Relaxed structures: Pm-3m ScRh3(110) on R-3m NaYS2(10-14)

3 cells of ScRh3(110) on 2 of NaYS2(10-14), with [001] along [1-210]; the film is strained by +1.7% and −3.2% in the plane and +0.2% along its normal. The learned potential PET-MAD placed the film on the substrate, for up to three pairs of terminations. DFT then relaxed up to 6 Å on each side of the interface, with the rest of the substrate held and the rest of the film rigid, and the same atoms of each slab alone.

The interface (14 Na, 45 Rh, 28 S, 15 Sc and 14 Y atoms), relaxed in r2SCAN+rVV10:
116
Lattice="3.9587 0 0 0 15.9837 0 0 0 44.8" pbc="T T F"
S 1.982 6.346 6.694
S 1.982 14.338 6.694
Na 0.003 4.247 6.816
Na 0.003 12.239 6.816
S 1.98 2.053 6.893
S 1.98 10.045 6.893
Y 0.002 0.126 6.978
Y 0.002 8.118 6.978
S 0 0.292 9.618
Y 1.979 2.21 9.623
Na 1.978 6.169 9.612
S 0 8.284 9.618
Y 1.979 10.202 9.623
Na 1.978 14.161 9.612
S 3.958 4.085 9.714
S 3.958 12.077 9.714
S 1.979 2.248 12.384
S 1.979 10.239 12.384
Na 0 0.148 12.455
Y 0 4.144 12.455
S 1.979 6.041 12.526
Na 0 8.14 12.455
Y 0 12.136 12.455
S 1.979 14.033 12.526
S 0 4.208 15.196
S 0 12.2 15.196
S 0 0.01 15.338
Na 1.979 2.109 15.267
Y 1.979 6.105 15.267
S 0 8.002 15.338
Na 1.979 10.101 15.267
Y 1.979 14.097 15.267
S 1.979 6.169 18.009
S 1.979 14.161 18.009
Y 0 0.074 18.079
Na 0 4.07 18.079
Y 0 8.066 18.079
Na 0 12.062 18.079
S 1.979 1.971 18.15
S 1.979 9.963 18.15
S 0.001 0.123 20.813
S 0.001 8.118 20.787
Y 1.981 2.039 20.876
Na 1.981 6.013 20.883
Y 1.981 10.042 20.881
Na 1.981 13.986 20.938
S 0.002 3.929 21.005
S 0.002 11.915 21.103
S 1.983 9.887 23.549
S 1.982 2.037 23.556
Na 0.003 7.901 23.574
Na 0.003 0.005 23.674
Y 0.003 3.96 23.769
S 1.983 5.907 23.88
Y 0.004 11.793 23.943
S 1.983 13.873 23.972
Rh 1.984 9.98 25.848
Rh 1.985 1.932 25.859
Rh 1.984 4.654 25.897
Rh 1.984 7.264 25.88
Rh 1.984 12.637 25.932
Rh 1.984 15.283 25.874
Rh 0.005 0.637 27.109
Rh 0.005 11.274 27.13
Sc 0.005 3.285 27.223
Rh 0.005 5.971 27.184
Sc 0.005 8.617 27.175
Sc 0.005 13.972 27.262
Rh 1.985 1.977 28.562
Rh 1.985 4.609 28.576
Rh 1.985 7.314 28.567
Rh 1.985 9.941 28.551
Rh 1.985 12.623 28.599
Rh 1.985 15.278 28.581
Sc 0.005 0.639 29.886
Sc 0.005 5.961 29.908
Rh 0.005 8.621 29.947
Sc 0.005 11.278 29.905
Rh 0.005 3.298 29.97
Rh 0.005 13.952 29.973
Rh 1.985 1.965 31.317
Rh 1.985 4.627 31.317
Rh 1.985 7.293 31.317
Rh 1.985 9.955 31.317
Rh 1.985 12.621 31.317
Rh 1.985 15.283 31.317
Rh 0.006 0.632 32.696
Sc 0.005 3.296 32.696
Rh 0.006 5.96 32.696
Sc 0.005 8.624 32.696
Rh 0.006 11.288 32.696
Sc 0.005 13.952 32.696
Rh 1.985 1.964 34.063
Rh 1.984 4.622 34.063
Rh 1.985 7.292 34.063
Rh 1.984 9.95 34.063
Rh 1.985 12.62 34.063
Rh 1.984 15.278 34.063
Sc 0.006 0.634 35.402
Sc 0.006 5.962 35.402
Sc 0.006 11.29 35.402
Rh 0.008 3.295 35.475
Rh 0.008 8.623 35.475
Rh 0.008 13.951 35.475
Rh 1.987 1.949 36.816
Rh 1.988 4.638 36.815
Rh 1.987 7.277 36.816
Rh 1.988 9.966 36.815
Rh 1.987 12.605 36.816
Rh 1.988 15.293 36.815
Rh 0.01 0.63 38.058
Sc 0.011 3.299 38.113
Rh 0.01 5.957 38.058
Sc 0.011 8.626 38.113
Rh 0.01 11.286 38.058
Sc 0.011 13.954 38.113

The strained slab of Pm-3m ScRh3(110) alone (45 Rh and 15 Sc atoms), relaxed in r2SCAN+rVV10:
60
Lattice="3.9587 0 0 0 15.9837 0 0 0 25.6" pbc="T T F"
Rh 1.987 1.962 6.736
Rh 1.986 4.624 6.735
Rh 1.987 7.29 6.735
Rh 1.986 9.952 6.735
Rh 1.987 12.617 6.735
Rh 1.986 15.28 6.735
Rh 0.007 0.629 7.904
Rh 0.007 5.957 7.904
Rh 0.007 11.285 7.904
Sc 0.007 3.294 7.991
Sc 0.007 8.622 7.992
Sc 0.007 13.95 7.991
Rh 1.987 1.974 9.339
Rh 1.986 4.612 9.339
Rh 1.987 7.302 9.339
Rh 1.986 9.94 9.339
Rh 1.987 12.63 9.339
Rh 1.986 15.268 9.339
Sc 0.007 0.629 10.679
Rh 0.007 3.293 10.737
Sc 0.007 5.957 10.678
Rh 0.007 8.621 10.737
Sc 0.007 11.285 10.679
Rh 0.007 13.949 10.736
Rh 1.986 1.962 12.077
Rh 1.987 4.624 12.077
Rh 1.986 7.29 12.077
Rh 1.987 9.952 12.077
Rh 1.986 12.617 12.077
Rh 1.987 15.28 12.077
Rh 0.007 0.629 13.456
Sc 0.007 3.293 13.456
Rh 0.007 5.957 13.456
Sc 0.007 8.621 13.456
Rh 0.007 11.285 13.456
Sc 0.007 13.948 13.456
Rh 1.986 1.961 14.823
Rh 1.986 4.619 14.823
Rh 1.986 7.289 14.823
Rh 1.986 9.947 14.823
Rh 1.986 12.617 14.823
Rh 1.986 15.275 14.823
Sc 0.007 0.63 16.162
Rh 0.009 3.292 16.235
Sc 0.007 5.958 16.162
Rh 0.009 8.62 16.235
Sc 0.007 11.286 16.162
Rh 0.009 13.948 16.235
Rh 1.988 1.946 17.576
Rh 1.989 4.634 17.575
Rh 1.988 7.274 17.576
Rh 1.989 9.962 17.575
Rh 1.988 12.601 17.576
Rh 1.989 15.29 17.575
Rh 0.012 0.626 18.818
Rh 0.012 5.954 18.818
Rh 0.012 11.282 18.818
Sc 0.012 3.295 18.873
Sc 0.012 8.623 18.873
Sc 0.012 13.951 18.873

The interface (14 Na, 45 Rh, 28 S, 15 Sc and 14 Y atoms), relaxed in r2SCAN+rVV10:
116
Lattice="3.9587 0 0 0 15.9837 0 0 0 44.8" pbc="T T F"
S 1.982 6.346 6.634
S 1.982 14.338 6.634
S 1.98 2.053 6.833
Na 0.003 4.247 6.755
S 1.98 10.045 6.833
Na 0.003 12.239 6.755
Y 0.002 0.126 6.918
Y 0.002 8.118 6.918
S 0 0.292 9.558
Y 1.979 2.21 9.563
Na 1.978 6.169 9.552
S 0 8.284 9.558
Y 1.979 10.202 9.563
Na 1.978 14.161 9.552
S 3.958 4.085 9.653
S 3.958 12.077 9.653
S 1.979 2.248 12.324
S 1.979 10.239 12.324
Na 0 0.148 12.395
Y 0 4.144 12.395
Na 0 8.14 12.395
Y 0 12.136 12.395
S 1.979 6.041 12.466
S 1.979 14.033 12.466
S 0 4.208 15.136
S 0 12.2 15.136
Na 1.979 2.109 15.207
Y 1.979 6.105 15.207
Na 1.979 10.101 15.207
Y 1.979 14.097 15.207
S 0 0.01 15.278
S 0 8.002 15.278
S 1.979 6.169 17.948
S 1.979 14.161 17.948
Y 0 0.074 18.019
Na 0 4.07 18.019
Y 0 8.066 18.019
Na 0 12.062 18.019
S 1.979 1.971 18.09
S 1.979 9.963 18.09
S 0 0.123 20.707
Y 1.979 2.041 20.794
S 0 8.149 20.771
Y 1.979 10.078 20.838
Na 1.979 14 20.832
Na 1.979 6.025 20.885
S 0 3.922 20.961
S 0 11.954 21.015
Na 3.958 15.954 23.404
S 1.979 1.917 23.476
S 1.979 10.077 23.549
Na 3.958 7.902 23.631
Y 3.958 3.767 23.704
S 1.979 14.033 23.849
S 1.979 5.754 23.896
Y 3.958 12.09 23.866
Rh 1.978 2.166 25.801
Rh 1.978 12.737 25.95
Rh 1.978 7.337 25.951
Sc 1.978 10 26.099
Sc 1.978 15.439 26.122
Sc 1.978 4.753 26.272
Rh 3.958 0.792 27.292
Rh 3.958 3.386 27.313
Rh 3.958 11.415 27.276
Rh 3.958 14.039 27.326
Rh 3.958 6.111 27.409
Rh 3.958 8.71 27.351
Sc 1.978 2.074 28.694
Sc 1.978 7.426 28.714
Rh 1.978 10.082 28.735
Sc 1.978 12.73 28.723
Rh 1.978 15.396 28.732
Rh 1.978 4.745 28.815
Rh 3.958 0.764 30.08
Rh 3.958 3.403 30.093
Rh 3.958 6.1 30.118
Rh 3.958 8.745 30.1
Rh 3.958 11.419 30.088
Rh 3.958 14.067 30.086
Rh 1.978 2.089 31.468
Sc 1.978 4.753 31.468
Rh 1.978 7.417 31.468
Sc 1.978 10.08 31.468
Rh 1.978 12.744 31.468
Sc 1.978 15.408 31.468
Rh 3.957 0.757 32.846
Rh 3.958 3.42 32.846
Rh 3.957 6.085 32.846
Rh 3.958 8.748 32.846
Rh 3.957 11.413 32.846
Rh 3.958 14.075 32.846
Sc 1.979 2.094 34.225
Rh 1.979 4.756 34.201
Sc 1.979 7.422 34.225
Rh 1.979 10.084 34.201
Sc 1.979 12.75 34.225
Rh 1.979 15.412 34.201
Rh 0.001 0.749 35.583
Rh 3.958 3.433 35.581
Rh 0.001 6.077 35.583
Rh 3.958 8.761 35.581
Rh 0.001 11.405 35.583
Rh 3.958 14.089 35.581
Sc 1.98 4.757 36.947
Sc 1.98 10.085 36.947
Sc 1.98 15.413 36.947
Rh 1.979 2.091 37.007
Rh 1.979 7.419 37.007
Rh 1.979 12.747 37.007
Rh 3.957 0.775 38.195
Rh 0.001 3.401 38.194
Rh 3.957 6.103 38.195
Rh 0.001 8.729 38.194
Rh 3.957 11.431 38.195
Rh 0.001 14.057 38.194

The strained slab of Pm-3m ScRh3(110) alone (45 Rh and 15 Sc atoms), relaxed in r2SCAN+rVV10:
60
Lattice="3.9587 0 0 0 15.9837 0 0 0 25.6" pbc="T T F"
Rh 1.978 2.11 6.775
Sc 1.978 4.775 6.754
Rh 1.977 7.438 6.775
Sc 1.978 10.103 6.754
Rh 1.977 12.766 6.775
Sc 1.978 15.431 6.754
Rh 3.957 0.789 8.009
Rh 3.957 3.43 8.008
Rh 3.957 6.117 8.009
Rh 3.956 8.758 8.008
Rh 3.956 11.445 8.009
Rh 3.956 14.086 8.008
Sc 1.977 2.111 9.426
Rh 1.977 4.774 9.382
Sc 1.977 7.439 9.426
Rh 1.977 10.102 9.382
Sc 1.977 12.767 9.426
Rh 1.977 15.43 9.382
Rh 3.956 0.774 10.782
Rh 3.956 3.446 10.782
Rh 3.956 6.102 10.782
Rh 3.956 8.774 10.782
Rh 3.956 11.43 10.782
Rh 3.956 14.102 10.782
Rh 1.976 2.11 12.148
Sc 1.976 4.774 12.148
Rh 1.976 7.438 12.148
Sc 1.976 10.102 12.148
Rh 1.976 12.766 12.148
Sc 1.976 15.43 12.148
Rh 3.955 0.779 13.526
Rh 3.956 3.441 13.526
Rh 3.955 6.107 13.526
Rh 3.956 8.769 13.526
Rh 3.955 11.435 13.526
Rh 3.956 14.097 13.526
Sc 1.977 2.115 14.905
Rh 1.977 4.777 14.881
Sc 1.977 7.443 14.905
Rh 1.977 10.105 14.881
Sc 1.977 12.771 14.905
Rh 1.977 15.433 14.881
Rh 3.958 0.77 16.262
Rh 3.956 3.455 16.261
Rh 3.958 6.098 16.262
Rh 3.956 8.783 16.261
Rh 3.958 11.426 16.262
Rh 3.956 14.111 16.261
Sc 1.978 4.779 17.627
Sc 1.978 10.107 17.627
Sc 1.978 15.434 17.627
Rh 1.977 2.113 17.687
Rh 1.977 7.441 17.687
Rh 1.977 12.769 17.687
Rh 3.955 0.797 18.875
Rh 3.958 3.423 18.874
Rh 3.955 6.125 18.875
Rh 3.958 8.75 18.874
Rh 3.955 11.453 18.875
Rh 3.958 14.078 18.874
